Relaxed crystal structures

LiFe2O3 (Cc), relaxed in r2SCAN+U:
{"group": "Cc", "cell": {"a": 10.205, "b": 5.949, "c": 5.506, "beta": 128.23}, "sites": [["Li", "4a", 0, 0.0783, 0], ["Fe", "4a", 0.3228, 0.0883, 0.0008], ["Fe", "4a", 0.6648, 0.0867, -0.0136], ["O", "4a", 0.1645, 0.0959, 0.4934], ["O", "4a", 0.5064, 0.0765, 0.5065], ["O", "4a", 0.8198, 0.0764, 0.4645]]}

LiMnFeO3 (Cc), relaxed in r2SCAN+U:
{"group": "Cc", "cell": {"a": 9.726, "b": 5.627, "c": 6.119, "beta": 122.57}, "sites": [["Li", "4a", 0, 0.0762, 0], ["Fe", "4a", 0.3262, 0.0844, 0.0009], ["Mn", "4a", 0.6644, 0.0928, -0.0056], ["O", "4a", 0.1314, 0.0712, 0.3817], ["O", "4a", 0.4505, 0.0755, 0.379], ["O", "4a", 0.7954, 0.0989, 0.3903]]}

Fe2O3 (Cc), relaxed in r2SCAN+U:
{"group": "Cc", "cell": {"a": 10.272, "b": 5.803, "c": 6.018, "beta": 122.29}, "sites": [["Fe", "4a", 0.3333, 0.0599, 0], ["Fe", "4a", 0.6713, 0.0768, 0.0198], ["O", "4a", 0.1885, 0.1612, 0.3755], ["O", "4a", 0.4629, 0.0015, 0.3682], ["O", "4a", 0.751, 0.1433, 0.3847]]}

Li2FeO3 (Cc), relaxed in r2SCAN+U:
{"group": "Cc", "cell": {"a": 8.836, "b": 4.873, "c": 9.744, "beta": 96.26}, "sites": [["Li", "4a", 0, 0.3105, 0], ["Fe", "4a", 0.339, 0.3104, -0.0026], ["Fe", "4a", 0.6657, 0.3091, -0.0003], ["Li", "4a", 0.0381, 0.6515, 0.248], ["Li", "4a", 0.3707, 0.6493, 0.234], ["Li", "4a", 0.6867, 0.6676, 0.2351], ["O", "4a", 0.0025, 0.965, 0.1145], ["O", "4a", 0.3303, -0.001, 0.1101], ["O", "4a", 0.6834, 0.0089, 0.1131], ["O", "4a", 1.007, 0.6553, 0.8828], ["O", "4a", 0.6764, 0.6211, 0.8896], ["O", "4a", 0.3236, 0.6109, 0.8884]]}
